Relaxed structures: P-3m1 Sb2Te(0001) on P63/mmc SrCuAs(11-20)

4 cells of Sb2Te(0001) on 1 of SrCuAs(11-20), with [1-100] along [1-100]; the film is strained by −1.4% and −1.7% in the plane and +2.6% along its normal. The learned potential PET-MAD placed the film on the substrate, for up to three pairs of terminations. DFT then relaxed up to 6 Å on each side of the interface, with the rest of the substrate held and the rest of the film rigid, and the same atoms of each slab alone.

The interface (22 As, 22 Cu, 24 Sb, 22 Sr and 12 Te atoms), relaxed in r2SCAN+rVV10:
102
Lattice="7.3473 0 0 0 8.5123 0 0 0 53.76" pbc="T T F"
As 2.3 2.123 7.458
Sr 0 4.257 7.495
As 5.05 6.378 7.459
Sr 0.003 8.511 7.496
Cu 4.589 2.126 7.822
Cu 2.756 6.377 7.821
Cu 1.273 2.129 9.615
As 6.165 2.127 9.586
Sr 3.673 4.254 9.626
As 1.184 6.384 9.591
Cu 6.076 6.385 9.617
Sr 3.672 8.511 9.623
Sr 7.346 0 11.735
As 2.443 2.125 11.743
Cu 4.895 2.128 11.723
Sr 0.001 4.254 11.735
Cu 2.455 6.385 11.725
As 4.906 6.382 11.745
Sr 3.674 0 13.837
Cu 1.225 2.128 13.837
As 6.123 2.128 13.837
Sr 3.674 4.256 13.837
As 1.225 6.384 13.837
Cu 6.123 6.384 13.837
Sr 0 0 15.958
As 2.449 2.128 15.958
Cu 4.898 2.128 15.958
Sr 0 4.256 15.958
Cu 2.449 6.384 15.958
As 4.898 6.384 15.958
Sr 3.674 0 18.079
Cu 1.225 2.128 18.079
As 6.123 2.128 18.079
Sr 3.674 4.256 18.079
As 1.225 6.384 18.079
Cu 6.123 6.384 18.079
Sr 0 0 20.2
As 2.449 2.128 20.2
Cu 4.898 2.128 20.2
Sr 0 4.256 20.2
Cu 2.449 6.384 20.2
As 4.898 6.384 20.2
Sr 3.674 0 22.321
Cu 1.225 2.128 22.321
As 6.123 2.128 22.321
Sr 3.674 4.256 22.321
As 1.225 6.384 22.321
Cu 6.123 6.384 22.321
Sr 7.345 0.005 24.432
As 2.442 2.128 24.403
Cu 4.885 2.128 24.428
Sr 7.345 4.252 24.432
Cu 2.449 6.385 24.441
As 4.897 6.384 24.41
Sr 3.644 0.007 26.549
Cu 1.199 2.129 26.486
As 6.112 2.129 26.537
Sr 3.644 4.25 26.549
Cu 6.162 6.385 26.467
As 1.228 6.385 26.589
As 4.874 6.386 28.455
Sr 7.315 0.009 28.623
As 2.368 2.129 28.558
Cu 4.772 2.128 28.578
Sr 7.314 4.249 28.622
Cu 2.525 6.384 28.718
Sb 2.522 4.386 30.802
Sb 2.522 8.385 30.804
Sb 6.08 2.128 31.015
Sb 6.188 6.385 31.031
Sb 3.612 2.129 32.415
Sb 0.154 0.017 32.546
Sb 0.154 4.24 32.545
Sb 3.722 6.385 32.581
Sb 4.936 0.007 34.82
Sb 1.258 2.129 34.825
Sb 4.935 4.252 34.82
Sb 1.273 6.386 34.836
Sb 2.496 0.001 36.395
Sb 6.17 2.129 36.395
Sb 2.496 4.257 36.395
Sb 6.17 6.385 36.395
Te 0.055 0.002 39.054
Te 3.729 2.13 39.054
Te 0.055 4.258 39.054
Te 3.729 6.387 39.054
Sb 4.951 0.003 40.777
Sb 1.278 2.131 40.777
Sb 4.951 4.259 40.777
Sb 1.278 6.387 40.777
Te 2.496 0.003 42.734
Te 6.17 2.131 42.734
Te 2.496 4.259 42.734
Te 6.17 6.387 42.734
Sb 0.048 0.007 44.728
Sb 3.721 2.135 44.728
Sb 0.048 4.263 44.728
Sb 3.721 6.391 44.728
Te 4.938 0 46.435
Te 1.265 2.128 46.435
Te 4.938 4.256 46.435
Te 1.265 6.384 46.435

The strained slab of P-3m1 Sb2Te(0001) alone (24 Sb and 12 Te atoms), relaxed in r2SCAN+rVV10:
36
Lattice="7.3473 0 0 0 8.5123 0 0 0 28.8" pbc="T T F"
Sb 2.484 0.004 6.664
Sb 6.156 2.129 6.664
Sb 2.483 4.256 6.664
Sb 6.159 6.386 6.664
Sb 0.036 0.001 8.21
Sb 3.707 2.132 8.21
Sb 0.032 4.258 8.208
Sb 3.708 6.387 8.207
Sb 4.923 0.003 10.553
Sb 1.248 2.132 10.554
Sb 4.923 4.26 10.552
Sb 1.25 6.388 10.553
Sb 2.471 0.001 12.096
Sb 6.145 2.129 12.096
Sb 2.471 4.257 12.096
Sb 6.145 6.385 12.096
Te 0.03 0.002 14.755
Te 3.704 2.13 14.755
Te 0.03 4.258 14.755
Te 3.704 6.386 14.755
Sb 4.926 0.002 16.478
Sb 1.253 2.13 16.478
Sb 4.926 4.258 16.478
Sb 1.253 6.387 16.478
Te 2.471 0.002 18.436
Te 6.145 2.13 18.436
Te 2.471 4.259 18.436
Te 6.145 6.387 18.436
Sb 0.022 0.007 20.43
Sb 3.696 2.135 20.43
Sb 0.022 4.263 20.43
Sb 3.696 6.391 20.43
Te 4.913 0 22.136
Te 1.24 2.128 22.136
Te 4.913 4.256 22.136
Te 1.24 6.384 22.136

The interface (22 As, 22 Cu, 24 Sb, 22 Sr and 12 Te atoms), relaxed in r2SCAN+rVV10:
102
Lattice="7.3473 0 0 0 8.5123 0 0 0 53.76" pbc="T T F"
As 2.3 2.123 7.301
Sr 0 4.257 7.337
As 5.05 6.378 7.301
Sr 0.003 8.511 7.338
Cu 4.589 2.126 7.665
Cu 2.756 6.377 7.663
As 6.165 2.127 9.428
As 1.184 6.384 9.433
Cu 1.273 2.129 9.457
Sr 3.673 4.254 9.468
Cu 6.076 6.385 9.459
Sr 3.672 8.511 9.465
Sr 7.346 0 11.576
As 2.443 2.125 11.585
Cu 4.895 2.128 11.565
Sr 0.001 4.254 11.577
Cu 2.455 6.385 11.567
As 4.906 6.382 11.587
Sr 3.674 0 13.679
Cu 1.225 2.128 13.679
As 6.123 2.128 13.679
Sr 3.674 4.256 13.679
As 1.225 6.384 13.679
Cu 6.123 6.384 13.679
Sr 0 0 15.8
As 2.449 2.128 15.8
Cu 4.898 2.128 15.8
Sr 0 4.256 15.8
Cu 2.449 6.384 15.8
As 4.898 6.384 15.8
Sr 3.674 0 17.921
Cu 1.225 2.128 17.921
As 6.123 2.128 17.921
Sr 3.674 4.256 17.921
As 1.225 6.384 17.921
Cu 6.123 6.384 17.921
Sr 0 0 20.042
As 2.449 2.128 20.042
Cu 4.898 2.128 20.042
Sr 0 4.256 20.042
Cu 2.449 6.384 20.042
As 4.898 6.384 20.042
Sr 3.674 0 22.163
Cu 1.225 2.128 22.163
As 6.123 2.128 22.163
Sr 3.674 4.256 22.163
As 1.225 6.384 22.163
Cu 6.123 6.384 22.163
As 2.445 2.131 24.239
Sr 0.002 0.004 24.284
Cu 4.893 2.135 24.275
Sr 0.003 4.249 24.285
Cu 2.455 6.379 24.291
As 4.903 6.377 24.254
Cu 1.196 2.119 26.315
Cu 6.178 6.377 26.308
Sr 3.672 0.022 26.366
As 6.117 2.13 26.399
Sr 3.652 4.237 26.412
As 1.231 6.38 26.447
As 4.909 6.37 28.284
As 2.372 2.079 28.371
Cu 4.754 2.112 28.443
Sr 7.321 0.006 28.517
Sr 0.026 4.208 28.53
Cu 2.583 6.519 28.487
Te 6.047 2.061 30.812
Te 2.516 8.24 30.752
Te 2.531 4.175 30.892
Te 6.191 6.291 30.875
Sb 3.644 6.266 32.607
Sb 3.735 2.01 32.725
Sb 0.137 4.223 32.734
Sb 0.158 8.302 32.704
Te 4.954 4.082 34.618
Te 1.314 6.27 34.639
Te 1.315 2.004 34.717
Te 4.992 8.41 34.666
Sb 6.186 2.001 36.673
Sb 2.512 4.129 36.673
Sb 6.186 6.257 36.673
Sb 2.512 8.385 36.673
Te 3.735 2.001 38.398
Te 0.061 4.129 38.398
Te 3.735 6.257 38.398
Te 0.061 8.385 38.398
Sb 1.289 2.005 41.053
Sb 4.963 4.133 41.053
Sb 1.289 6.261 41.053
Sb 4.963 8.389 41.053
Sb 6.19 2.006 42.596
Sb 2.516 4.134 42.596
Sb 6.19 6.262 42.596
Sb 2.516 8.39 42.596
Sb 3.736 2.004 44.944
Sb 0.063 4.132 44.944
Sb 3.736 6.26 44.944
Sb 0.063 8.388 44.944
Sb 1.284 2.003 46.486
Sb 4.958 4.131 46.486
Sb 1.284 6.26 46.486
Sb 4.958 8.387 46.486

The strained slab of P-3m1 Sb2Te(0001) alone (24 Sb and 12 Te atoms), relaxed in r2SCAN+rVV10:
36
Lattice="7.3473 0 0 0 8.5123 0 0 0 28.8" pbc="T T F"
Te 6.216 2 6.639
Te 2.542 4.128 6.639
Te 6.216 6.256 6.639
Te 2.542 8.384 6.639
Sb 3.768 2 8.345
Sb 0.094 4.128 8.345
Sb 3.768 6.256 8.345
Sb 0.094 8.384 8.345
Te 1.303 2 10.332
Te 4.977 4.128 10.332
Te 1.303 6.256 10.332
Te 4.977 8.384 10.332
Sb 6.194 1.999 12.324
Sb 2.521 4.127 12.324
Sb 6.194 6.255 12.324
Sb 2.521 8.383 12.324
Te 3.744 1.999 14.048
Te 0.07 4.128 14.048
Te 3.744 6.256 14.048
Te 0.07 8.384 14.048
Sb 1.298 2.003 16.703
Sb 4.971 4.131 16.703
Sb 1.298 6.259 16.703
Sb 4.971 8.387 16.703
Sb 6.199 2.005 18.246
Sb 2.525 4.133 18.246
Sb 6.199 6.261 18.246
Sb 2.525 8.389 18.246
Sb 3.745 2.003 20.594
Sb 0.071 4.131 20.594
Sb 3.745 6.259 20.594
Sb 0.071 8.387 20.594
Sb 1.293 2.002 22.137
Sb 4.967 4.13 22.137
Sb 1.293 6.258 22.137
Sb 4.967 8.386 22.137
